Relaxed structures: Pbcn Mo2C(101) on I-42m Zr3GeO8(101)

2 cells of Mo2C(101) on 3 of Zr3GeO8(101), with [010] along [11-1]; the film is strained by +4.7% and −2.1% in the plane and −1.1% along its normal. The learned potential PET-MAD placed the film on the substrate, for up to three pairs of terminations. DFT then relaxed up to 6 Å on each side of the interface, with the rest of the substrate held and the rest of the film rigid, and the same atoms of each slab alone.

The interface (28 C, 12 Ge, 56 Mo, 96 O and 36 Zr atoms), relaxed in r2SCAN+rVV10:
228
Lattice="-2.5044 5.7962 0 -12.5221 -5.7962 0 0 0 43.2" pbc="T T F"
O -11.461 -3.133 6.565
O -8.957 2.664 6.565
O -3.948 2.664 6.565
Ge -10.463 -2.103 7.502
Ge -5.454 -2.103 7.502
Ge -2.949 3.693 7.502
O -10.941 -0.425 7.687
O -5.932 -0.425 7.687
O -0.923 -0.425 7.687
O -13.436 0.328 7.77
O -8.428 0.328 7.77
O -3.419 0.328 7.77
Zr -12.431 -4.327 8.105
O -13.862 -2.368 8.124
O -8.853 -2.368 8.124
Zr -9.926 1.469 8.105
Zr -4.917 1.469 8.105
O -6.348 3.428 8.124
O -11.407 -2.605 9.074
O -6.398 -2.605 9.074
O -3.894 3.191 9.074
Zr -12.541 -0.625 9.234
Zr -7.533 -0.625 9.234
Zr -2.524 -0.625 9.234
O -11.505 1.213 9.531
O -6.496 1.213 9.531
O -1.487 1.213 9.531
O -11.475 -4.995 10.207
O -8.97 0.801 10.207
O -3.962 0.801 10.207
Zr -9.96 -3.103 10.504
Zr -7.456 2.693 10.504
Zr -2.447 2.693 10.504
O -13.468 -1.792 10.849
O -8.459 -1.792 10.849
O -5.955 4.005 10.849
O -11.072 -0.944 11.048
O -6.064 -0.944 11.048
O -3.559 4.852 11.048
Ge -12.535 -5.424 11.567
Ge -10.031 0.372 11.567
Ge -5.022 0.372 11.567
O -11.087 1.692 12.132
O -6.078 1.692 12.132
O -1.069 1.692 12.132
O -11.003 -3.256 12.224
O -8.499 2.541 12.224
O -3.49 2.541 12.224
Zr -12.522 -1.971 12.702
Zr -7.513 -1.971 12.702
Zr -5.009 3.825 12.702
O -13.957 0.002 12.941
O -8.949 0.002 12.941
O -3.94 0.002 12.941
O -11.537 -0.457 13.66
O -6.528 -0.457 13.66
O -1.519 -0.457 13.66
Zr -10.018 -4.329 13.831
Zr -7.513 1.468 13.831
Zr -2.504 1.468 13.831
O -9.032 -2.404 14.002
O -6.528 3.392 14.002
O -1.519 3.392 14.002
O -11.453 -2.863 14.721
O -6.444 -2.863 14.721
O -3.94 2.933 14.721
Zr -10.018 -0.889 14.96
Zr -5.009 -0.889 14.96
Zr -2.504 4.907 14.96
O -13.508 0.395 15.438
O -8.499 0.395 15.438
O -3.49 0.395 15.438
O -11.087 1.243 15.53
O -6.078 1.243 15.53
O -1.069 1.243 15.53
Ge -12.522 -3.246 16.09
Ge -7.513 -3.246 16.09
Ge -5.009 2.55 16.09
O -13.591 -1.94 16.649
O -8.582 -1.94 16.649
O -6.078 3.857 16.649
O -11.003 -1.091 16.741
O -5.994 -1.091 16.741
O -3.49 4.705 16.741
Zr -12.522 0.193 17.219
Zr -7.513 0.193 17.219
Zr -2.504 0.193 17.219
O -11.453 -3.629 17.459
O -8.949 2.167 17.459
O -3.94 2.167 17.459
O -9.032 -4.089 18.178
O -6.528 1.707 18.178
O -1.519 1.707 18.178
Zr -10.018 -2.164 18.348
Zr -5.009 -2.164 18.348
Zr -2.504 3.632 18.348
O -14.041 -0.24 18.519
O -9.032 -0.24 18.519
O -4.023 -0.24 18.519
O -6.477 -0.731 19.233
O -3.961 5.086 19.182
O -11.422 -0.643 19.325
Zr -12.496 -4.516 19.403
Zr -4.982 1.304 19.474
Zr -10.024 1.245 19.587
O -10.995 -3.235 19.92
O -3.463 2.564 19.927
O -8.493 2.52 19.988
O -6.061 3.401 20.008
O -8.615 -2.423 20.124
O -13.596 -2.332 20.065
Ge -2.538 -1.054 20.547
Ge -7.57 -1.051 20.594
Ge -12.537 -1.042 20.649
O -8.71 0.176 21.148
O -3.599 0.256 21.076
O -0.965 1.05 21.123
O -13.564 0.306 21.172
O -6.064 1.079 21.236
O -11.034 1.148 21.559
Zr -10.097 -3.347 21.735
Zr -2.39 2.424 21.719
Zr -7.508 2.416 21.79
O -11.478 -1.65 21.933
O -3.915 4.346 21.875
O -6.502 -1.487 21.951
O -3.945 -1.807 22.611
O -14.094 -1.767 22.767
Zr -5.037 0.136 22.809
Zr -0.116 0.073 22.8
O -9.129 -1.853 22.941
O -3.822 1.908 22.989
Zr -10.171 0.031 23.136
O -8.876 1.841 23.144
O -11.151 -4.066 23.452
O -1.293 1.577 23.454
O -6.09 1.604 23.824
Zr -4.891 3.444 23.777
Zr -12.657 -2.623 23.944
Zr -7.391 -2.354 23.92
O -11.722 -0.726 24.218
O -5.756 -1.169 24.288
O -3.641 4.945 24.459
O -10.826 1.684 24.695
Mo -10.323 -3.996 25.719
C -3.721 0.688 25.744
Mo -4.498 -1.201 25.833
C -9.868 -2.066 25.86
Mo -5.654 1.597 25.933
C -13.688 -2.21 26.001
C -7.447 0.744 26.059
Mo -11.816 -1.329 26.185
Mo -1.852 -0.14 26.313
Mo -2.912 2.579 26.39
Mo -9.108 -0.252 26.483
Mo -8.074 -2.911 26.592
Mo -12.928 -3.756 27.384
Mo -14.157 -0.754 27.484
Mo -6.679 -0.722 27.473
Mo -7.859 2.147 27.541
C -10.981 -4.498 27.592
C -3.511 4.223 27.659
C -4.707 -1.536 27.786
C -9.723 1.308 27.792
Mo -11.591 0.448 28.044
Mo -4.02 0.503 28.009
Mo -5.328 3.329 27.977
Mo -10.304 -2.503 28.087
Mo -7.703 -2.955 29.213
Mo -1.497 -0.065 29.151
Mo -2.72 2.87 29.191
Mo -8.992 -0.04 29.279
C -13.325 -3.826 29.424
C -10.837 -0.924 29.505
C -7.066 -0.911 29.491
C -4.572 2 29.473
Mo -11.42 -4.663 29.732
Mo -12.73 -1.743 29.732
Mo -5.159 -1.754 29.788
Mo -6.436 1.137 29.769
Mo -10.095 -2.322 30.925
Mo -11.327 0.585 30.921
Mo -3.834 0.576 30.925
Mo -5.066 3.483 30.921
C -8.178 -3.166 31.206
C -13.187 -0.282 31.212
C -1.917 -0.268 31.206
C -6.926 2.616 31.212
Mo -7.517 -1.148 31.514
Mo -8.778 1.734 31.498
Mo -1.256 1.75 31.514
Mo -2.517 4.632 31.498
Mo -11.176 -4.562 32.637
Mo -4.915 -1.664 32.637
Mo -12.418 -1.624 32.645
Mo -6.157 1.274 32.645
C -8.014 0.368 32.904
C -1.753 3.266 32.904
C -10.535 -2.548 32.962
C -4.274 0.35 32.962
Mo -8.623 -3.401 33.226
Mo -9.87 -0.503 33.218
Mo -2.362 -0.503 33.226
Mo -3.609 2.395 33.218
Mo -7.294 -1 34.384
Mo -8.46 1.792 34.435
Mo -1.033 1.899 34.384
Mo -2.199 4.69 34.435
C -11.631 -4.797 34.645
C -5.37 -1.899 34.645
C -10.35 0.996 34.706
C -4.089 3.894 34.706
Mo -12.202 0.148 34.91
Mo -5.941 3.046 34.91
Mo -10.892 -2.781 34.998
Mo -4.631 0.117 34.998
Mo -8.316 -3.084 35.879
Mo -2.055 -0.186 35.879
Mo -9.622 -0.54 35.972
Mo -3.361 2.358 35.972
C -11.514 -1.227 36.34
C -5.253 1.671 36.34
Mo -13.324 -2.044 36.428
Mo -7.063 0.854 36.428
Mo -12.194 -4.992 36.52
Mo -5.933 -2.094 36.52
C -7.739 -1.162 36.639
C -1.478 1.736 36.639

The strained slab of Pbcn Mo2C(101) alone (28 C and 56 Mo atoms), relaxed in r2SCAN+rVV10:
84
Lattice="-2.5044 5.7962 0 -12.5221 -5.7962 0 0 0 24" pbc="T T F"
C -9.849 -2.118 6.502
C -3.588 0.78 6.502
Mo -10.347 -4.114 6.69
Mo -4.086 -1.216 6.69
C -13.588 -2.207 6.836
Mo -11.774 -1.359 6.813
C -7.327 0.691 6.836
Mo -5.513 1.539 6.813
Mo -9.062 -0.269 7.199
Mo -2.801 2.629 7.199
Mo -8.073 -2.944 7.354
Mo -1.812 -0.046 7.354
Mo -12.842 -3.697 8.224
Mo -6.581 -0.799 8.224
Mo -14.095 -0.764 8.283
Mo -7.834 2.135 8.283
C -10.899 -4.481 8.546
C -4.638 -1.583 8.546
C -9.688 1.285 8.517
C -3.427 4.183 8.517
Mo -10.293 -2.377 8.789
Mo -11.514 0.358 8.768
Mo -4.032 0.521 8.788
Mo -5.253 3.256 8.768
Mo -7.672 -2.959 9.976
Mo -8.934 -0.064 10.013
Mo -1.411 -0.061 9.976
Mo -2.673 2.835 10.013
C -13.265 -3.842 10.253
C -10.788 -0.93 10.303
C -7.004 -0.944 10.253
C -4.527 1.968 10.303
Mo -11.346 -4.664 10.555
Mo -12.663 -1.783 10.565
Mo -5.085 -1.766 10.555
Mo -6.402 1.115 10.565
Mo -10.037 -2.339 11.721
Mo -11.269 0.568 11.717
Mo -3.776 0.559 11.721
Mo -5.008 3.466 11.717
C -8.121 -3.183 12.002
C -13.13 -0.3 12.008
C -1.86 -0.285 12.002
C -6.869 2.598 12.008
Mo -7.46 -1.165 12.31
Mo -8.721 1.717 12.294
Mo -1.199 1.733 12.31
Mo -2.46 4.615 12.294
Mo -11.119 -4.579 13.433
Mo -4.857 -1.681 13.433
Mo -12.36 -1.642 13.441
Mo -6.099 1.256 13.441
C -7.957 0.351 13.701
C -1.696 3.249 13.701
C -10.477 -2.566 13.758
C -4.216 0.332 13.758
Mo -8.565 -3.419 14.022
Mo -9.813 -0.52 14.014
Mo -2.304 -0.521 14.022
Mo -3.552 2.378 14.014
Mo -7.237 -1.017 15.18
Mo -8.403 1.774 15.231
Mo -0.976 1.881 15.18
Mo -2.142 4.672 15.231
C -11.573 -4.815 15.441
C -5.312 -1.917 15.441
C -10.293 0.978 15.502
C -4.032 3.876 15.502
Mo -12.145 0.131 15.706
Mo -5.884 3.029 15.706
Mo -10.835 -2.799 15.794
Mo -4.574 0.099 15.794
Mo -8.259 -3.101 16.675
Mo -1.998 -0.203 16.675
Mo -9.565 -0.558 16.768
Mo -3.304 2.34 16.768
C -11.456 -1.245 17.136
C -5.195 1.653 17.136
Mo -13.267 -2.062 17.224
Mo -7.005 0.836 17.224
Mo -12.136 -5.009 17.317
Mo -5.875 -2.111 17.317
C -7.682 -1.179 17.435
C -1.421 1.719 17.435

The interface (28 C, 12 Ge, 56 Mo, 96 O and 36 Zr atoms), relaxed in r2SCAN+rVV10:
228
Lattice="-2.5044 5.7962 0 -12.5221 -5.7962 0 0 0 44.8" pbc="T T F"
O -11.058 -4.272 7.246
O -8.553 1.524 7.246
O -3.545 1.524 7.246
O -11.574 -0.954 7.579
O -6.565 -0.954 7.579
O -4.061 4.842 7.579
Zr -12.232 -2.787 7.909
Zr -7.223 -2.787 7.909
Zr -4.718 3.009 7.909
O -13.842 -1.387 8.582
O -8.833 -1.387 8.582
O -3.824 -1.387 8.582
Zr -12.566 0.457 8.612
Zr -7.557 0.457 8.612
Zr -2.548 0.457 8.612
O -10.952 1.756 9.075
O -5.943 1.756 9.075
O -0.935 1.756 9.075
O -11.088 -2.951 9.537
O -8.583 2.845 9.537
O -3.574 2.845 9.537
Ge -9.916 -1.658 9.936
Ge -4.907 -1.658 9.936
Ge -2.403 4.138 9.936
O -11.044 -0.433 10.493
O -6.035 -0.433 10.493
O -1.027 -0.433 10.493
O -13.5 0.383 10.503
O -8.491 0.383 10.503
O -3.483 0.383 10.503
Zr -12.533 -4.151 11.014
Zr -10.029 1.646 11.014
Zr -5.02 1.646 11.014
O -13.91 -2.191 11.267
O -8.901 -2.191 11.267
O -6.397 3.605 11.267
O -11.559 -2.633 12.043
O -6.55 -2.633 12.043
O -4.046 3.163 12.043
Zr -12.507 -0.692 12.17
Zr -7.498 -0.692 12.17
Zr -2.49 -0.692 12.17
O -11.539 1.228 12.322
O -6.53 1.228 12.322
O -1.521 1.228 12.322
O -11.453 -5.027 13.047
O -8.949 0.769 13.047
O -3.94 0.769 13.047
Zr -10.018 -3.054 13.286
Zr -7.513 2.743 13.286
Zr -2.504 2.743 13.286
O -13.508 -1.77 13.764
O -8.499 -1.77 13.764
O -5.994 4.027 13.764
O -11.087 -0.921 13.857
O -6.078 -0.921 13.857
O -3.573 4.875 13.857
Ge -12.522 -5.411 14.416
Ge -10.018 0.386 14.416
Ge -5.009 0.386 14.416
O -11.087 1.692 14.975
O -6.078 1.692 14.975
O -1.069 1.692 14.975
O -11.003 -3.256 15.068
O -8.499 2.541 15.068
O -3.49 2.541 15.068
Zr -12.522 -1.971 15.545
Zr -7.513 -1.971 15.545
Zr -5.009 3.825 15.545
O -13.957 0.002 15.785
O -8.949 0.002 15.785
O -3.94 0.002 15.785
O -11.537 -0.457 16.504
O -6.528 -0.457 16.504
O -1.519 -0.457 16.504
Zr -10.018 -4.329 16.674
Zr -7.513 1.468 16.674
Zr -2.504 1.468 16.674
O -9.032 -2.404 16.845
O -6.528 3.392 16.845
O -1.519 3.392 16.845
O -11.453 -2.863 17.564
O -6.444 -2.863 17.564
O -3.94 2.933 17.564
Zr -10.018 -0.889 17.804
Zr -5.009 -0.889 17.804
Zr -2.504 4.907 17.804
O -13.508 0.395 18.281
O -8.499 0.395 18.281
O -3.49 0.395 18.281
O -11.087 1.243 18.374
O -6.078 1.243 18.374
O -1.069 1.243 18.374
Ge -12.522 -3.246 18.933
Ge -7.513 -3.246 18.933
Ge -5.009 2.55 18.933
O -8.601 -1.988 19.546
O -13.592 -1.946 19.505
O -6.006 -1.06 19.546
O -6.048 3.873 19.482
O -11.02 -1.088 19.65
O -3.461 4.769 19.631
Zr -12.52 0.213 20.055
Zr -2.537 0.229 20.059
Zr -7.528 0.272 20.104
O -8.758 2.162 20.091
O -3.86 2.172 20.236
O -11.444 -3.675 20.284
Zr -5.038 -2.18 21.099
O -11.474 1.64 21.116
O -6.439 1.739 21.089
O -1.529 1.756 21.1
Zr -10.029 -2.218 21.237
Zr -2.549 3.647 21.23
O -4.016 -0.271 21.362
O -9.087 -0.228 21.394
O -13.941 -0.291 21.473
O -6.511 -0.702 21.918
O -3.931 5.092 22.129
Zr -12.56 -4.613 22.302
O -11.353 -0.753 22.431
Zr -4.968 1.161 22.455
O -8.64 2.451 22.505
Zr -10.088 1.134 22.623
O -11.052 -3.391 22.785
O -3.632 2.635 22.8
O -8.776 -2.358 22.998
O -6.205 3.47 23.058
O -13.834 -2.245 23.233
Ge -7.577 -1.071 23.264
Ge -2.491 -1.101 23.512
Ge -12.481 -1.223 23.704
O -8.475 0.286 23.919
O -3.355 0.375 23.918
O -0.891 1.113 24.12
Zr -7.469 2.178 24.235
O -6.352 -1.724 24.317
O -5.865 0.997 24.263
O -13.104 0.25 24.488
Zr -9.996 -3.489 24.63
Zr -2.594 2.27 24.599
O -10.521 1.709 24.78
O -3.944 4.214 24.917
O -11.534 -2.013 24.952
Mo -0.712 0.179 25.935
Mo -7.118 -2.423 26.006
Mo -13.41 0.194 26.742
Mo -5.843 0.342 26.691
Mo -12.199 -2.678 26.843
C -4.002 -0.721 26.793
C -1.44 2.068 26.771
C -10.249 -3.571 26.869
C -7.662 -0.665 26.902
Mo -7.26 3.158 26.872
Mo -4.609 4.142 27.146
Mo -10.821 1.452 27.288
Mo -9.474 -1.621 27.401
Mo -3.228 1.173 27.393
Mo -1.9 3.652 28.346
Mo -8.076 0.676 28.448
Mo -0.646 0.82 28.443
Mo -6.935 -2.025 28.538
C -10.042 -0.007 28.635
C -3.806 2.844 28.608
C -13.752 -0.082 28.739
C -7.522 2.814 28.794
Mo -10.644 -3.79 28.938
Mo -11.875 -1.023 28.906
Mo -5.624 1.886 28.929
Mo -4.34 -0.901 29.014
Mo -9.313 -1.398 30.148
Mo -10.532 1.443 30.115
Mo -3.032 1.498 30.147
Mo -4.306 4.333 30.117
C -11.16 -2.306 30.442
C -4.888 0.601 30.436
C -7.416 -2.333 30.506
C -1.141 0.551 30.461
Mo -13.038 -3.155 30.69
Mo -14.26 -0.314 30.705
Mo -6.766 -0.261 30.72
Mo -7.986 2.633 30.763
Mo -10.411 -3.718 31.886
Mo -11.643 -0.811 31.882
Mo -4.15 -0.82 31.886
Mo -5.382 2.087 31.882
C -13.504 -1.679 32.173
C -10.999 1.234 32.167
C -7.243 1.219 32.173
C -4.738 4.132 32.167
Mo -7.834 -2.544 32.475
Mo -9.095 0.338 32.459
Mo -1.573 0.354 32.475
Mo -2.834 3.236 32.459
Mo -12.749 -3.001 33.62
Mo -14.006 -0.158 33.569
Mo -6.488 -0.103 33.62
Mo -7.745 2.74 33.569
C -10.861 -3.937 33.912
C -8.329 -1.036 33.899
C -4.6 -1.039 33.912
C -2.068 1.862 33.899
Mo -10.181 -1.907 34.199
Mo -11.446 0.99 34.174
Mo -3.92 0.991 34.199
Mo -5.185 3.888 34.174
Mo -7.522 -2.458 35.373
Mo -1.261 0.44 35.373
Mo -8.784 0.471 35.372
Mo -2.523 3.37 35.372
C -14.421 -0.401 35.689
C -10.676 -0.353 35.654
C -8.16 2.497 35.689
C -4.415 2.546 35.654
Mo -12.555 -1.213 35.827
Mo -6.294 1.685 35.827
Mo -11.182 -4.218 35.911
Mo -4.921 -1.32 35.911
Mo -11.152 1.392 36.823
Mo -4.891 4.29 36.823
Mo -10.029 -1.88 36.901
Mo -3.768 1.018 36.901
C -11.88 -2.632 37.235
C -5.619 0.266 37.235
Mo -7.404 -0.648 37.274
Mo -1.143 2.25 37.274
C -8.109 -2.551 37.481
C -1.848 0.347 37.481

The strained slab of Pbcn Mo2C(101) alone (28 C and 56 Mo atoms), relaxed in r2SCAN+rVV10:
84
Lattice="-2.5044 5.7962 0 -12.5221 -5.7962 0 0 0 25.6" pbc="T T F"
Mo -7.052 -2.402 7.024
Mo -0.791 0.497 7.024
C -10.179 -3.478 7.734
C -3.918 -0.58 7.735
C -7.727 -0.662 7.916
Mo -13.425 0.396 7.851
C -1.466 2.236 7.917
Mo -7.164 3.294 7.851
Mo -12.082 -2.72 8.018
Mo -5.821 0.178 8.018
Mo -9.5 -1.609 8.476
Mo -3.239 1.289 8.476
Mo -10.857 1.625 8.498
Mo -4.596 4.523 8.498
Mo -8.172 0.818 9.426
Mo -1.911 3.716 9.426
Mo -6.931 -2.058 9.529
Mo -0.67 0.84 9.529
C -10.066 0.026 9.733
C -3.805 2.925 9.732
C -13.751 -0.009 9.785
C -7.49 2.89 9.785
Mo -11.879 -0.96 9.981
Mo -5.618 1.938 9.981
Mo -10.642 -3.724 10.074
Mo -4.381 -0.826 10.074
Mo -9.303 -1.338 11.224
Mo -10.534 1.514 11.209
Mo -3.042 1.56 11.225
Mo -4.273 4.412 11.209
C -11.16 -2.226 11.521
C -4.899 0.672 11.521
C -7.395 -2.258 11.56
C -1.134 0.64 11.56
Mo -13.034 -3.092 11.798
Mo -14.236 -0.202 11.794
Mo -6.773 -0.194 11.798
Mo -7.975 2.697 11.794
Mo -10.407 -3.64 12.966
Mo -11.639 -0.733 12.961
Mo -4.146 -0.742 12.966
Mo -5.378 2.165 12.961
C -10.995 1.312 13.247
C -4.734 4.21 13.247
C -13.5 -1.601 13.253
C -7.239 1.297 13.253
Mo -9.091 0.416 13.539
Mo -2.83 3.314 13.539
Mo -7.83 -2.466 13.555
Mo -1.569 0.432 13.555
Mo -14.002 -0.08 14.649
Mo -7.741 2.818 14.649
Mo -12.745 -2.923 14.699
Mo -6.484 -0.025 14.699
C -10.857 -3.859 14.991
C -8.325 -0.959 14.979
C -4.596 -0.961 14.991
C -2.064 1.94 14.979
Mo -10.177 -1.829 15.279
Mo -11.442 1.067 15.254
Mo -3.916 1.069 15.279
Mo -5.181 3.965 15.254
Mo -7.518 -2.38 16.452
Mo -8.78 0.549 16.452
Mo -1.257 0.518 16.452
Mo -2.519 3.447 16.452
C -10.672 -0.275 16.733
C -4.411 2.623 16.733
C -14.417 -0.323 16.769
C -8.156 2.575 16.769
Mo -12.551 -1.135 16.907
Mo -6.29 1.763 16.907
Mo -11.178 -4.141 16.991
Mo -4.917 -1.243 16.991
Mo -11.148 1.469 17.903
Mo -4.887 4.367 17.903
Mo -10.025 -1.802 17.981
Mo -3.764 1.096 17.981
C -11.876 -2.555 18.315
C -5.615 0.343 18.315
Mo -7.4 -0.571 18.354
Mo -1.139 2.327 18.354
C -8.104 -2.473 18.561
C -1.843 0.425 18.561

The interface (28 C, 12 Ge, 56 Mo, 96 O and 36 Zr atoms), relaxed in r2SCAN+rVV10:
228
Lattice="-2.5044 5.7962 0 -12.5221 -5.7962 0 0 0 44.8" pbc="T T F"
O -11.461 -3.133 7.28
O -8.957 2.664 7.28
O -3.948 2.664 7.28
Ge -10.463 -2.103 8.217
Ge -5.454 -2.103 8.217
Ge -2.949 3.693 8.217
O -10.941 -0.425 8.403
O -5.932 -0.425 8.403
O -0.923 -0.425 8.403
O -13.436 0.328 8.486
O -8.428 0.328 8.486
O -3.419 0.328 8.486
Zr -12.431 -4.327 8.82
O -13.862 -2.368 8.84
O -8.853 -2.368 8.84
Zr -9.926 1.469 8.82
Zr -4.917 1.469 8.82
O -6.348 3.428 8.84
O -11.407 -2.605 9.789
O -6.398 -2.605 9.789
O -3.894 3.191 9.789
Zr -12.541 -0.625 9.949
Zr -7.533 -0.625 9.949
Zr -2.524 -0.625 9.949
O -11.505 1.213 10.246
O -6.496 1.213 10.246
O -1.487 1.213 10.246
O -11.475 -4.995 10.922
O -8.97 0.801 10.922
O -3.962 0.801 10.922
Zr -9.96 -3.103 11.219
Zr -7.456 2.693 11.219
Zr -2.447 2.693 11.219
O -13.468 -1.792 11.564
O -8.459 -1.792 11.564
O -5.955 4.005 11.564
O -11.072 -0.944 11.763
O -6.064 -0.944 11.763
O -3.559 4.852 11.763
Ge -12.535 -5.424 12.282
Ge -10.031 0.372 12.282
Ge -5.022 0.372 12.282
O -11.087 1.692 12.847
O -6.078 1.692 12.847
O -1.069 1.692 12.847
O -11.003 -3.256 12.94
O -8.499 2.541 12.94
O -3.49 2.541 12.94
Zr -12.522 -1.971 13.417
Zr -7.513 -1.971 13.417
Zr -5.009 3.825 13.417
O -13.957 0.002 13.657
O -8.949 0.002 13.657
O -3.94 0.002 13.657
O -11.537 -0.457 14.376
O -6.528 -0.457 14.376
O -1.519 -0.457 14.376
Zr -10.018 -4.329 14.546
Zr -7.513 1.468 14.546
Zr -2.504 1.468 14.546
O -9.032 -2.404 14.717
O -6.528 3.392 14.717
O -1.519 3.392 14.717
O -11.453 -2.863 15.436
O -6.444 -2.863 15.436
O -3.94 2.933 15.436
Zr -10.018 -0.889 15.676
Zr -5.009 -0.889 15.676
Zr -2.504 4.907 15.676
O -13.508 0.395 16.153
O -8.499 0.395 16.153
O -3.49 0.395 16.153
O -11.087 1.243 16.246
O -6.078 1.243 16.246
O -1.069 1.243 16.246
Ge -12.522 -3.246 16.805
Ge -7.513 -3.246 16.805
Ge -5.009 2.55 16.805
O -13.591 -1.94 17.364
O -8.582 -1.94 17.364
O -6.078 3.857 17.364
O -11.003 -1.091 17.457
O -5.994 -1.091 17.457
O -3.49 4.705 17.457
Zr -12.522 0.193 17.934
Zr -7.513 0.193 17.934
Zr -2.504 0.193 17.934
O -11.453 -3.629 18.174
O -8.949 2.167 18.174
O -3.94 2.167 18.174
O -9.032 -4.089 18.893
O -6.528 1.707 18.893
O -1.519 1.707 18.893
Zr -10.018 -2.164 19.064
Zr -5.009 -2.164 19.064
Zr -2.504 3.632 19.064
O -14.041 -0.24 19.234
O -9.032 -0.24 19.234
O -4.023 -0.24 19.234
O -6.511 -0.838 19.866
O -11.459 -0.654 19.974
O -3.971 5.082 19.955
Zr -10.009 1.264 20.129
Zr -12.513 -4.497 20.192
Zr -4.93 1.312 20.185
O -11.027 -3.182 20.646
O -8.467 2.466 20.593
O -3.427 2.556 20.723
O -13.586 -2.31 20.798
O -8.627 -2.332 20.815
O -6.089 3.338 20.916
Ge -7.443 -1.092 21.343
Ge -2.539 -1.079 21.323
Ge -12.545 -0.989 21.355
O -6.179 0.827 21.747
O -3.736 0.13 21.79
O -13.558 0.394 21.856
O -8.549 0.198 21.97
O -1.051 1.143 21.965
O -10.877 1.179 21.972
Zr -9.952 -3.376 22.393
Zr -7.624 2.167 22.447
O -6.382 -1.781 22.637
Zr -2.337 2.608 22.607
O -11.399 -1.373 22.666
O -3.978 4.349 22.692
O -13.849 -1.599 23.385
O -9.063 -1.836 23.491
Zr -5.103 0.317 23.455
Zr -10.09 0.011 23.613
Zr -0.1 0.217 23.612
O -11.418 -3.701 23.83
O -3.779 1.864 23.799
O -6.238 2.031 23.929
O -8.842 1.654 24.143
O -3.92 -1.16 24.228
O -11.546 1.431 24.311
O -1.251 1.807 24.532
Zr -7.556 -2.558 24.582
Zr -4.868 3.399 24.722
Zr -12.432 -2.096 24.833
O -6.575 -0.627 24.894
O -3.213 4.587 24.953
O -10.732 -0.979 25.431
Mo -10.645 -4.401 25.642
Mo -4.891 -1.144 26.044
Mo -0.918 1.699 26.65
C -7.96 -2.994 26.825
Mo -2.408 4.835 26.793
Mo -7.34 -0.927 26.868
C -12.983 -0.209 26.865
Mo -8.491 1.918 26.884
C -6.664 2.856 26.869
C -1.816 -0.089 26.955
Mo -9.943 -2.308 27.139
Mo -11.123 0.761 27.318
Mo -3.674 0.639 27.361
Mo -4.954 3.774 27.561
Mo -11.197 -4.534 28.384
Mo -12.563 -1.593 28.369
Mo -5.055 -1.736 28.549
Mo -6.343 1.397 28.465
C -10.645 -0.841 28.632
C -13.143 -3.651 28.652
C -4.39 2.104 28.747
C -6.936 -0.738 28.816
Mo -7.575 -2.853 28.947
Mo -2.532 3.05 28.949
Mo -8.829 0.142 28.965
Mo -1.27 0.147 29.049
Mo -10.132 -2.298 30.104
Mo -11.398 0.587 30.102
Mo -3.846 0.588 30.13
Mo -5.114 3.471 30.242
C -10.785 -4.312 30.442
C -3.252 4.372 30.447
C -4.527 -1.409 30.512
C -9.551 1.46 30.46
Mo -12.706 -3.47 30.702
Mo -13.903 -0.577 30.706
Mo -7.681 2.31 30.732
Mo -6.453 -0.594 30.771
Mo -7.781 -2.928 31.897
Mo -9.053 -0.039 31.892
Mo -1.52 -0.03 31.897
Mo -2.792 2.859 31.892
C -13.454 -2.069 32.184
C -9.697 -2.084 32.178
C -7.193 0.829 32.184
C -3.436 0.814 32.178
Mo -10.358 -4.102 32.486
Mo -11.602 -1.188 32.47
Mo -4.097 -1.204 32.486
Mo -5.341 1.71 32.47
Mo -12.951 -3.59 33.58
Mo -14.209 -0.747 33.63
Mo -6.69 -0.692 33.58
Mo -7.948 2.151 33.63
C -7.332 -2.709 33.922
C -12.368 0.187 33.91
C -1.07 0.189 33.922
C -6.107 3.085 33.91
Mo -9.25 -1.839 34.185
Mo -10.516 1.057 34.21
Mo -2.989 1.059 34.185
Mo -4.255 3.955 34.21
Mo -10.67 -4.188 35.383
Mo -11.913 -1.321 35.383
Mo -4.409 -1.29 35.383
Mo -5.652 1.577 35.383
C -12.537 -3.347 35.7
C -10.021 -0.497 35.664
C -6.276 -0.449 35.7
C -3.76 2.401 35.664
Mo -8.142 0.363 35.838
Mo -1.881 3.262 35.838
Mo -7.01 -2.427 35.922
Mo -0.749 0.471 35.922
Mo -9.544 -2.241 36.834
Mo -3.283 0.657 36.834
Mo -10.668 1.03 36.911
Mo -4.407 3.929 36.911
C -8.817 1.783 37.246
C -2.556 4.681 37.246
Mo -13.292 -0.201 37.285
Mo -7.031 2.697 37.285
C -10.084 -4.095 37.492
C -3.822 -1.197 37.492
